Relaxed structures from a DFT study of Cu(hfac) adsorbed on Cu(111)

They can include metastable forms and reference structures, such as a clean host or a free molecule. Learned potentials proposed many of the starting structures, and made any amorphous part.

A slab (C5Cu101F6HO2), relaxed in rev-vdW-DF2 with the first 50 atoms held:
115
Lattice="12.7551 0 0 -6.3776 11.0463 0 0 0 27.5" pbc="T T F"
Cu 1.275 0.736 6
Cu 3.826 0.736 6
Cu 6.378 0.736 6
Cu 8.929 0.736 6
Cu 11.48 0.736 6
Cu 0 2.946 6
Cu 2.551 2.946 6
Cu 5.102 2.946 6
Cu 7.653 2.946 6
Cu 10.204 2.946 6
Cu -1.276 5.155 6
Cu 1.275 5.155 6
Cu 3.826 5.155 6
Cu 6.378 5.155 6
Cu 8.929 5.155 6
Cu -2.551 7.364 6
Cu 0 7.364 6
Cu 2.551 7.364 6
Cu 5.102 7.364 6
Cu 7.653 7.364 6
Cu -3.827 9.573 6
Cu -1.276 9.573 6
Cu 1.275 9.573 6
Cu 3.826 9.573 6
Cu 6.378 9.573 6
Cu 0 0 8.083
Cu 2.551 0 8.083
Cu 5.102 0 8.083
Cu 7.653 0 8.083
Cu 10.204 0 8.083
Cu -1.276 2.209 8.083
Cu 1.276 2.209 8.083
Cu 3.826 2.209 8.083
Cu 6.378 2.209 8.083
Cu 8.929 2.209 8.083
Cu -2.551 4.418 8.083
Cu 0 4.418 8.083
Cu 2.551 4.418 8.083
Cu 5.102 4.418 8.083
Cu 7.653 4.418 8.083
Cu -3.827 6.628 8.083
Cu -1.276 6.628 8.083
Cu 1.275 6.628 8.083
Cu 3.826 6.628 8.083
Cu 6.378 6.628 8.083
Cu -5.102 8.837 8.083
Cu -2.551 8.837 8.083
Cu 0 8.837 8.083
Cu 2.551 8.837 8.083
Cu 5.102 8.837 8.083
Cu 2.551 5.882 10.134
Cu 5.099 5.88 10.134
Cu -3.825 8.102 10.149
Cu 1.268 8.102 10.138
Cu 3.824 8.114 10.146
Cu 6.384 8.103 10.137
Cu -5.101 10.315 10.147
Cu -0.004 10.315 10.148
Cu -0.003 1.472 10.15
Cu 2.551 1.477 10.151
Cu 5.1 1.477 10.152
Cu 7.653 1.472 10.152
Cu 10.203 1.472 10.154
Cu -1.277 3.683 10.152
Cu 1.276 3.686 10.158
Cu 3.825 3.69 10.165
Cu 6.374 3.685 10.158
Cu 8.927 3.682 10.152
Cu -2.553 5.891 10.153
Cu 0.002 5.89 10.157
Cu 7.646 5.89 10.158
Cu -1.281 8.103 10.15
Cu -2.552 10.313 10.15
Cu 2.562 10.299 10.184
Cu 5.088 10.3 10.182
Cu 5.138 7.358 12.144
Cu 1.275 0.742 12.212
Cu 3.823 0.741 12.214
Cu 6.371 0.741 12.215
Cu 8.922 0.742 12.215
Cu 11.48 0.743 12.213
Cu -0.003 2.949 12.215
Cu 2.547 2.946 12.218
Cu 5.098 2.947 12.219
Cu 7.648 2.949 12.218
Cu 10.2 2.949 12.213
Cu -1.28 5.155 12.216
Cu 1.274 5.156 12.232
Cu 6.369 5.156 12.235
Cu 8.924 5.155 12.218
Cu -2.555 7.365 12.217
Cu -0.018 7.367 12.211
Cu 2.506 7.358 12.15
Cu 7.664 7.366 12.21
Cu -3.824 9.577 12.214
Cu -1.284 9.578 12.216
Cu 1.25 9.577 12.204
Cu 6.396 9.577 12.201
Cu 3.82 5.16 12.261
Cu 3.824 9.564 12.331
Cu 3.827 6.82 14.082
O 3.856 8.846 14.586
F 11.38 0.233 15.369
F 9.192 0.269 15.407
C 3.881 9.225 15.803
O 3.83 6.233 15.927
C 3.909 10.757 15.982
C 3.862 7.014 16.92
C 3.885 8.421 16.943
F 10.316 0.098 17.271
H 3.909 8.91 17.912
C 3.88 6.262 18.273
F 2.797 5.462 18.375
F 4.983 5.485 18.353
F 3.882 7.093 19.34

A slab (C5Cu101F6HO2), relaxed in rev-vdW-DF2 with the first 50 atoms held:
115
Lattice="12.7551 0 0 -6.3776 11.0463 0 0 0 27.5" pbc="T T F"
Cu 1.275 0.736 6
Cu 3.826 0.736 6
Cu 6.378 0.736 6
Cu 8.929 0.736 6
Cu 11.48 0.736 6
Cu 0 2.946 6
Cu 2.551 2.946 6
Cu 5.102 2.946 6
Cu 7.653 2.946 6
Cu 10.204 2.946 6
Cu -1.276 5.155 6
Cu 1.275 5.155 6
Cu 3.826 5.155 6
Cu 6.378 5.155 6
Cu 8.929 5.155 6
Cu -2.551 7.364 6
Cu 0 7.364 6
Cu 2.551 7.364 6
Cu 5.102 7.364 6
Cu 7.653 7.364 6
Cu -3.827 9.573 6
Cu -1.276 9.573 6
Cu 1.275 9.573 6
Cu 3.826 9.573 6
Cu 6.378 9.573 6
Cu 0 0 8.083
Cu 2.551 0 8.083
Cu 5.102 0 8.083
Cu 7.653 0 8.083
Cu 10.204 0 8.083
Cu -1.276 2.209 8.083
Cu 1.276 2.209 8.083
Cu 3.826 2.209 8.083
Cu 6.378 2.209 8.083
Cu 8.929 2.209 8.083
Cu -2.551 4.418 8.083
Cu 0 4.418 8.083
Cu 2.551 4.418 8.083
Cu 5.102 4.418 8.083
Cu 7.653 4.418 8.083
Cu -3.827 6.628 8.083
Cu -1.276 6.628 8.083
Cu 1.275 6.628 8.083
Cu 3.826 6.628 8.083
Cu 6.378 6.628 8.083
Cu -5.102 8.837 8.083
Cu -2.551 8.837 8.083
Cu 0 8.837 8.083
Cu 2.551 8.837 8.083
Cu 5.102 8.837 8.083
Cu 7.653 1.463 10.134
Cu 10.201 1.461 10.134
Cu -1.269 3.685 10.137
Cu 1.277 3.684 10.149
Cu 6.37 3.684 10.137
Cu 8.926 3.696 10.147
Cu 0.001 5.896 10.147
Cu 5.098 5.897 10.148
Cu -0.007 1.471 10.158
Cu 2.549 1.472 10.153
Cu 5.104 1.472 10.157
Cu 3.821 3.684 10.15
Cu -2.566 5.881 10.182
Cu 2.55 5.895 10.15
Cu 7.665 5.88 10.184
Cu -3.828 8.1 10.153
Cu -1.278 8.099 10.15
Cu 1.275 8.105 10.151
Cu 3.824 8.105 10.152
Cu 6.378 8.1 10.152
Cu -5.104 10.31 10.152
Cu -2.552 10.31 10.152
Cu 0 10.313 10.157
Cu 2.549 10.318 10.165
Cu 5.099 10.313 10.158
Cu 7.608 2.94 12.15
Cu 10.24 2.94 12.144
Cu 1.271 0.737 12.218
Cu 3.822 0.737 12.216
Cu 6.376 0.738 12.231
Cu 11.471 0.738 12.236
Cu 0.011 2.947 12.21
Cu 2.547 2.947 12.217
Cu 5.084 2.949 12.211
Cu -1.256 5.158 12.201
Cu 1.278 5.159 12.214
Cu 3.818 5.159 12.216
Cu 6.352 5.159 12.204
Cu -2.55 7.372 12.213
Cu -0.001 7.37 12.212
Cu 2.547 7.369 12.214
Cu 5.095 7.369 12.214
Cu 7.647 7.37 12.214
Cu -3.83 9.577 12.213
Cu -1.279 9.577 12.215
Cu 1.272 9.575 12.217
Cu 3.822 9.576 12.219
Cu 6.372 9.578 12.218
Cu 8.923 0.742 12.262
Cu 8.926 5.146 12.332
Cu 8.931 2.407 14.082
O 8.969 4.439 14.578
F -2.694 6.881 15.369
F 7.872 6.91 15.371
C 8.937 4.824 15.792
O 8.851 1.833 15.929
C 8.961 6.357 15.966
C 8.84 2.619 16.918
C 8.879 4.026 16.936
F -3.788 6.75 17.253
H 8.86 4.52 17.902
F 7.651 1.122 18.33
C 8.771 1.875 18.273
F 9.835 1.052 18.403
F 8.763 2.71 19.336

A slab (C5Cu101F6HO2), relaxed in rev-vdW-DF2 with the first 50 atoms held:
115
Lattice="12.7551 0 0 -6.3776 11.0463 0 0 0 27.5" pbc="T T F"
Cu 1.275 0.736 6
Cu 3.826 0.736 6
Cu 6.378 0.736 6
Cu 8.929 0.736 6
Cu 11.48 0.736 6
Cu 0 2.946 6
Cu 2.551 2.946 6
Cu 5.102 2.946 6
Cu 7.653 2.946 6
Cu 10.204 2.946 6
Cu -1.276 5.155 6
Cu 1.275 5.155 6
Cu 3.826 5.155 6
Cu 6.378 5.155 6
Cu 8.929 5.155 6
Cu -2.551 7.364 6
Cu 0 7.364 6
Cu 2.551 7.364 6
Cu 5.102 7.364 6
Cu 7.653 7.364 6
Cu -3.827 9.573 6
Cu -1.276 9.573 6
Cu 1.275 9.573 6
Cu 3.826 9.573 6
Cu 6.378 9.573 6
Cu 0 0 8.083
Cu 2.551 0 8.083
Cu 5.102 0 8.083
Cu 7.653 0 8.083
Cu 10.204 0 8.083
Cu -1.276 2.209 8.083
Cu 1.276 2.209 8.083
Cu 3.826 2.209 8.083
Cu 6.378 2.209 8.083
Cu 8.929 2.209 8.083
Cu -2.551 4.418 8.083
Cu 0 4.418 8.083
Cu 2.551 4.418 8.083
Cu 5.102 4.418 8.083
Cu 7.653 4.418 8.083
Cu -3.827 6.628 8.083
Cu -1.276 6.628 8.083
Cu 1.275 6.628 8.083
Cu 3.826 6.628 8.083
Cu 6.378 6.628 8.083
Cu -5.102 8.837 8.083
Cu -2.551 8.837 8.083
Cu 0 8.837 8.083
Cu 2.551 8.837 8.083
Cu 5.102 8.837 8.083
Cu -1.28 8.101 10.141
Cu 1.274 8.094 10.136
Cu -0.007 10.315 10.137
Cu 2.555 10.313 10.142
Cu 5.105 10.311 10.15
Cu 0 1.473 10.152
Cu 2.548 1.474 10.152
Cu 5.102 1.47 10.161
Cu 7.649 1.47 10.161
Cu 10.206 1.476 10.15
Cu -1.277 3.683 10.152
Cu 1.274 3.681 10.151
Cu 3.825 3.684 10.154
Cu 6.376 3.683 10.154
Cu 8.927 3.683 10.153
Cu -2.551 5.898 10.159
Cu -0.003 5.891 10.151
Cu 2.547 5.895 10.161
Cu 5.1 5.892 10.155
Cu 7.652 5.893 10.153
Cu -3.823 8.1 10.161
Cu 3.821 8.1 10.16
Cu 6.376 8.1 10.155
Cu -5.103 10.309 10.153
Cu -2.552 10.309 10.152
Cu 1.27 0.738 12.217
Cu 3.815 0.742 12.214
Cu 6.372 0.733 12.234
Cu 8.936 0.743 12.209
Cu 11.479 0.739 12.216
Cu -0.004 2.945 12.214
Cu 2.547 2.947 12.217
Cu 5.099 2.948 12.218
Cu 7.65 2.948 12.218
Cu 10.2 2.948 12.215
Cu -1.281 5.148 12.216
Cu 1.272 5.148 12.214
Cu 3.822 5.158 12.22
Cu 6.374 5.158 12.216
Cu 8.925 5.159 12.216
Cu -0.015 7.343 12.205
Cu -2.546 7.372 12.242
Cu 2.539 7.369 12.232
Cu 5.097 7.367 12.221
Cu 7.652 7.366 12.217
Cu -3.836 9.577 12.218
Cu -1.299 9.578 12.213
Cu 1.296 9.59 12.154
Cu 3.832 9.58 12.212
Cu 6.374 9.575 12.218
Cu 0.048 8.847 14.095
O 0.068 10.499 15.188
O 1.298 7.844 15.256
F 7.84 1.907 15.612
F 4.051 7.323 15.725
C 1.997 8.442 16.126
C 0.957 10.681 16.073
C 7.375 1.088 16.596
C 1.898 9.768 16.57
C 3.129 7.559 16.698
F 6.142 1.514 16.932
F 2.651 6.368 17.107
H 2.592 10.109 17.334
F 8.18 1.247 17.669
F 3.776 8.129 17.739

A slab (C5Cu101F6HO2), relaxed in rev-vdW-DF2 with the first 50 atoms held:
115
Lattice="12.7551 0 0 -6.3776 11.0463 0 0 0 27.5" pbc="T T F"
Cu 1.275 0.736 6
Cu 3.826 0.736 6
Cu 6.378 0.736 6
Cu 8.929 0.736 6
Cu 11.48 0.736 6
Cu 0 2.946 6
Cu 2.551 2.946 6
Cu 5.102 2.946 6
Cu 7.653 2.946 6
Cu 10.204 2.946 6
Cu -1.276 5.155 6
Cu 1.275 5.155 6
Cu 3.826 5.155 6
Cu 6.378 5.155 6
Cu 8.929 5.155 6
Cu -2.551 7.364 6
Cu 0 7.364 6
Cu 2.551 7.364 6
Cu 5.102 7.364 6
Cu 7.653 7.364 6
Cu -3.827 9.573 6
Cu -1.276 9.573 6
Cu 1.275 9.573 6
Cu 3.826 9.573 6
Cu 6.378 9.573 6
Cu 0 0 8.083
Cu 2.551 0 8.083
Cu 5.102 0 8.083
Cu 7.653 0 8.083
Cu 10.204 0 8.083
Cu -1.276 2.209 8.083
Cu 1.276 2.209 8.083
Cu 3.826 2.209 8.083
Cu 6.378 2.209 8.083
Cu 8.929 2.209 8.083
Cu -2.551 4.418 8.083
Cu 0 4.418 8.083
Cu 2.551 4.418 8.083
Cu 5.102 4.418 8.083
Cu 7.653 4.418 8.083
Cu -3.827 6.628 8.083
Cu -1.276 6.628 8.083
Cu 1.275 6.628 8.083
Cu 3.826 6.628 8.083
Cu 6.378 6.628 8.083
Cu -5.102 8.837 8.083
Cu -2.551 8.837 8.083
Cu 0 8.837 8.083
Cu 2.551 8.837 8.083
Cu 5.102 8.837 8.083
Cu 3.825 3.68 10.148
Cu 2.548 5.887 10.137
Cu 5.104 5.891 10.139
Cu 1.272 8.103 10.144
Cu 3.83 8.105 10.138
Cu -0.002 1.474 10.152
Cu 2.55 1.471 10.151
Cu 5.101 1.474 10.152
Cu 7.652 1.475 10.155
Cu 10.203 1.473 10.154
Cu -1.276 3.683 10.154
Cu 1.276 3.686 10.16
Cu 6.374 3.689 10.162
Cu 8.927 3.683 10.153
Cu -2.553 5.891 10.155
Cu 0.002 5.891 10.161
Cu 7.645 5.891 10.162
Cu -3.829 8.1 10.152
Cu -1.28 8.102 10.151
Cu 6.377 8.102 10.151
Cu -5.102 10.311 10.151
Cu -2.552 10.31 10.152
Cu -0.004 10.313 10.151
Cu 2.552 10.308 10.16
Cu 5.099 10.307 10.16
Cu 1.272 0.738 12.215
Cu 3.824 0.735 12.215
Cu 6.375 0.738 12.217
Cu 8.925 0.739 12.22
Cu 11.476 0.739 12.218
Cu -0.004 2.947 12.218
Cu 2.547 2.936 12.212
Cu 5.101 2.939 12.217
Cu 10.199 2.948 12.216
Cu 7.648 2.951 12.219
Cu 3.83 5.13 12.194
Cu -1.279 5.157 12.219
Cu 1.278 5.158 12.231
Cu 8.921 5.156 12.219
Cu -2.555 7.365 12.217
Cu -0.011 7.371 12.212
Cu 2.528 7.378 12.167
Cu 5.119 7.372 12.207
Cu 7.656 7.367 12.218
Cu -3.828 9.575 12.215
Cu -1.281 9.576 12.218
Cu 1.264 9.579 12.212
Cu 3.824 9.57 12.23
Cu 6.382 9.58 12.213
Cu 6.36 5.165 12.25
Cu 3.806 6.613 14.093
O 2.481 5.641 15.197
O 3.914 8.193 15.27
F -0.315 5.323 15.678
F 2.839 10.734 15.804
C 1.831 6.242 16.103
C 3.037 8.396 16.162
C 0.643 5.413 16.641
C 2.027 7.534 16.612
C 3.119 9.816 16.766
F 1.031 4.161 16.951
F 4.36 10.068 17.227
H 1.36 7.886 17.393
F 0.068 5.955 17.736
F 2.249 10.014 17.781
